Relaxed structures from a DFT study of dmbd adsorbed on Ru(10-11)

They can include metastable forms and reference structures, such as a clean host or a free molecule. Learned potentials proposed many of the starting structures, and made any amorphous part.

A slab (C6H10Ru56), relaxed in rev-vdW-DF2 with the first 28 atoms held:
72
Lattice="9.7555 0 0 -4.8777 9.4871 0 0 0 25" pbc="T T F"
Ru 3.493 0 6
Ru 8.371 1.355 6
Ru 3.493 2.711 6
Ru -1.385 4.066 6
Ru 3.493 5.421 6
Ru -1.385 6.777 6
Ru 3.493 8.132 6
Ru 0.866 0 6.343
Ru 5.743 1.355 6.343
Ru 0.866 2.711 6.343
Ru 5.744 4.066 6.343
Ru 0.866 5.421 6.343
Ru 5.744 6.777 6.343
Ru 0.866 8.132 6.343
Ru 7.241 0 8.058
Ru 2.363 1.355 8.058
Ru 7.241 2.711 8.058
Ru 2.363 4.066 8.058
Ru -2.515 5.421 8.058
Ru 2.363 6.777 8.058
Ru -2.515 8.132 8.058
Ru 4.614 0 8.401
Ru -0.264 1.355 8.401
Ru 4.614 2.711 8.401
Ru -0.264 4.066 8.401
Ru 4.614 5.421 8.401
Ru -0.264 6.777 8.401
Ru 4.614 8.132 8.401
Ru 1.222 2.716 10.142
Ru 6.092 4.076 10.122
Ru 6.095 6.775 10.148
Ru 1.212 8.145 10.149
Ru 1.216 0.008 10.153
Ru 6.103 1.368 10.153
Ru 1.227 5.425 10.157
Ru 8.357 0.024 10.498
Ru 3.473 1.356 10.482
Ru 8.346 2.732 10.504
Ru 3.481 4.072 10.487
Ru -1.386 5.414 10.493
Ru 3.463 6.79 10.487
Ru -1.413 8.135 10.481
Ru 5.007 0.011 12.14
Ru 4.975 2.714 12.131
Ru 5.04 5.414 12.134
Ru 0.139 6.805 12.132
Ru 5.016 8.131 12.139
Ru 0.146 1.334 12.168
Ru 0.118 4.107 12.209
Ru 2.387 2.713 12.448
Ru 2.395 5.484 12.433
Ru -2.535 6.791 12.424
Ru 2.339 8.151 12.419
Ru -2.506 9.449 12.419
Ru 7.215 1.343 12.455
Ru 7.21 4.066 12.563
C 0.622 2.719 13.983
H 0.099 1.748 14.226
H 7.837 1.806 14.393
H 1.654 2.644 14.441
C 7.352 2.825 14.36
C -0.075 3.954 14.377
C -1.539 3.981 14.556
H 6.427 2.827 14.943
H 1.809 4.902 14.878
H 0.404 5.971 15.085
H -1.766 6.08 15.119
C 0.748 4.934 15.191
C -2.104 5.08 15.437
H 6.554 5.075 15.413
H 0.715 4.665 16.265
H -1.78 4.938 16.486

A slab (C6H10Ru56), relaxed in rev-vdW-DF2 with the first 28 atoms held:
72
Lattice="9.7555 0 0 -4.8777 9.4871 0 0 0 25" pbc="T T F"
Ru 3.493 0 6
Ru 8.371 1.355 6
Ru 3.493 2.711 6
Ru -1.385 4.066 6
Ru 3.493 5.421 6
Ru -1.385 6.777 6
Ru 3.493 8.132 6
Ru 0.866 0 6.343
Ru 5.743 1.355 6.343
Ru 0.866 2.711 6.343
Ru 5.744 4.066 6.343
Ru 0.866 5.421 6.343
Ru 5.744 6.777 6.343
Ru 0.866 8.132 6.343
Ru 7.241 0 8.058
Ru 2.363 1.355 8.058
Ru 7.241 2.711 8.058
Ru 2.363 4.066 8.058
Ru -2.515 5.421 8.058
Ru 2.363 6.777 8.058
Ru -2.515 8.132 8.058
Ru 4.614 0 8.401
Ru -0.264 1.355 8.401
Ru 4.614 2.711 8.401
Ru -0.264 4.066 8.401
Ru 4.614 5.421 8.401
Ru -0.264 6.777 8.401
Ru 4.614 8.132 8.401
Ru 1.224 0.015 10.126
Ru 1.225 2.713 10.126
Ru 1.225 5.422 10.149
Ru 6.101 6.792 10.149
Ru 6.087 1.362 10.172
Ru 6.099 4.06 10.163
Ru 1.22 8.153 10.163
Ru 8.356 0.006 10.479
Ru 3.454 1.36 10.529
Ru 8.356 2.717 10.479
Ru 3.48 4.072 10.478
Ru -1.411 5.424 10.477
Ru 3.471 6.788 10.478
Ru -1.401 8.139 10.477
Ru 0.118 1.364 12.13
Ru 0.16 4.06 12.139
Ru 5.014 5.447 12.125
Ru 0.137 6.76 12.125
Ru 5.034 8.153 12.14
Ru 5.032 2.732 12.198
Ru 0.153 9.474 12.2
Ru 7.27 1.359 12.434
Ru 7.263 4.087 12.425
Ru 2.343 5.456 12.418
Ru -2.535 6.756 12.414
Ru 2.383 8.121 12.426
Ru -2.526 9.471 12.547
Ru 2.354 2.748 12.554
H 4.769 0.344 14.225
H 4.776 2.357 14.219
C 3.771 2.873 14.219
C -1.118 9.324 14.217
C 2.61 0.62 14.636
C 2.617 2.097 14.637
H 3.857 3.871 14.657
H -1.042 8.323 14.65
H 0.595 0.262 15.397
H 0.604 2.469 15.4
H 1.668 3.886 15.399
H -3.228 8.325 15.399
C 1.64 2.801 15.559
C -3.25 9.411 15.559
H 1.891 0.124 16.615
H 1.903 2.6 16.615

A slab (C6H10Ru56), relaxed in rev-vdW-DF2 with the first 28 atoms held:
72
Lattice="9.7555 0 0 -4.8777 9.4871 0 0 0 25" pbc="T T F"
Ru 3.493 0 6
Ru 8.371 1.355 6
Ru 3.493 2.711 6
Ru -1.385 4.066 6
Ru 3.493 5.421 6
Ru -1.385 6.777 6
Ru 3.493 8.132 6
Ru 0.866 0 6.343
Ru 5.743 1.355 6.343
Ru 0.866 2.711 6.343
Ru 5.744 4.066 6.343
Ru 0.866 5.421 6.343
Ru 5.744 6.777 6.343
Ru 0.866 8.132 6.343
Ru 7.241 0 8.058
Ru 2.363 1.355 8.058
Ru 7.241 2.711 8.058
Ru 2.363 4.066 8.058
Ru -2.515 5.421 8.058
Ru 2.363 6.777 8.058
Ru -2.515 8.132 8.058
Ru 4.614 0 8.401
Ru -0.264 1.355 8.401
Ru 4.614 2.711 8.401
Ru -0.264 4.066 8.401
Ru 4.614 5.421 8.401
Ru -0.264 6.777 8.401
Ru 4.614 8.132 8.401
Ru 1.233 2.717 10.141
Ru 1.219 5.425 10.148
Ru 1.222 0.015 10.154
Ru 6.115 1.357 10.172
Ru 6.102 4.066 10.167
Ru 6.092 6.786 10.156
Ru 1.218 8.143 10.154
Ru 8.345 0.008 10.492
Ru 3.507 1.372 10.496
Ru 8.351 2.728 10.457
Ru 3.495 4.06 10.492
Ru -1.413 5.431 10.492
Ru 3.471 6.789 10.483
Ru -1.405 8.136 10.482
Ru 0.135 1.364 12.125
Ru 0.143 4.079 12.122
Ru 5.003 5.448 12.139
Ru 0.128 6.774 12.141
Ru 5.001 8.151 12.147
Ru 0.13 9.454 12.141
Ru 4.963 2.723 12.235
Ru 2.33 0.01 12.415
Ru 2.32 2.727 12.418
Ru 2.333 5.433 12.418
Ru -2.541 6.798 12.424
Ru 2.351 8.097 12.424
Ru 7.288 1.351 12.544
Ru 7.262 4.122 12.461
C 7.619 2.699 14.27
C 4.642 2.994 14.375
H 7.186 3.746 14.416
C 5.293 1.728 14.523
C 6.747 1.59 14.623
H -0.129 9.074 14.616
H -1.124 2.664 14.68
H 3.58 3.017 14.664
H 5.162 3.912 14.67
H 3.385 0.738 14.796
C 4.452 0.574 15.018
H 2.022 8.992 15.264
H 8.405 0.436 15.389
C 7.315 0.496 15.505
H 4.557 0.506 16.119
H 7.088 0.704 16.568

A slab (C6H10Ru56), relaxed in rev-vdW-DF2 with the first 28 atoms held:
72
Lattice="9.7555 0 0 -4.8777 9.4871 0 0 0 25" pbc="T T F"
Ru 3.493 0 6
Ru 8.371 1.355 6
Ru 3.493 2.711 6
Ru -1.385 4.066 6
Ru 3.493 5.421 6
Ru -1.385 6.777 6
Ru 3.493 8.132 6
Ru 0.866 0 6.343
Ru 5.743 1.355 6.343
Ru 0.866 2.711 6.343
Ru 5.744 4.066 6.343
Ru 0.866 5.421 6.343
Ru 5.744 6.777 6.343
Ru 0.866 8.132 6.343
Ru 7.241 0 8.058
Ru 2.363 1.355 8.058
Ru 7.241 2.711 8.058
Ru 2.363 4.066 8.058
Ru -2.515 5.421 8.058
Ru 2.363 6.777 8.058
Ru -2.515 8.132 8.058
Ru 4.614 0 8.401
Ru -0.264 1.355 8.401
Ru 4.614 2.711 8.401
Ru -0.264 4.066 8.401
Ru 4.614 5.421 8.401
Ru -0.264 6.777 8.401
Ru 4.614 8.132 8.401
Ru 1.221 0.013 10.148
Ru 6.093 1.359 10.13
Ru 1.23 2.718 10.137
Ru 6.1 4.069 10.183
Ru 1.212 5.424 10.151
Ru 6.091 6.784 10.151
Ru 1.216 8.144 10.162
Ru 8.339 0.017 10.494
Ru 3.495 1.36 10.495
Ru 8.337 2.712 10.486
Ru 3.491 4.068 10.482
Ru -1.417 5.425 10.492
Ru 3.468 6.788 10.485
Ru -1.401 8.142 10.489
Ru 0.143 1.359 12.127
Ru 0.143 4.068 12.131
Ru 5.003 5.446 12.148
Ru 0.123 6.766 12.144
Ru 4.999 8.155 12.142
Ru 5.007 2.718 12.157
Ru 0.145 9.474 12.168
Ru 2.333 0.007 12.419
Ru 2.33 2.717 12.411
Ru 2.34 5.422 12.424
Ru -2.548 6.815 12.422
Ru 2.368 8.078 12.431
Ru 7.304 1.352 12.541
Ru 7.288 4.112 12.521
C 5.531 1.404 14.013
H 4.868 2.318 14.16
H 4.919 0.516 14.314
C 6.863 1.449 14.633
C 6.872 3.99 14.629
C 7.549 2.719 14.743
H 5.793 4.024 14.82
H -0.189 1.91 15.017
H -0.312 3.677 15.14
H -2.352 4.832 15.085
H 1.946 8.827 15.087
C -0.829 2.733 15.364
H 8.379 0.118 15.463
C 7.292 0.265 15.466
H 6.964 0.399 16.515
H -0.928 2.652 16.463
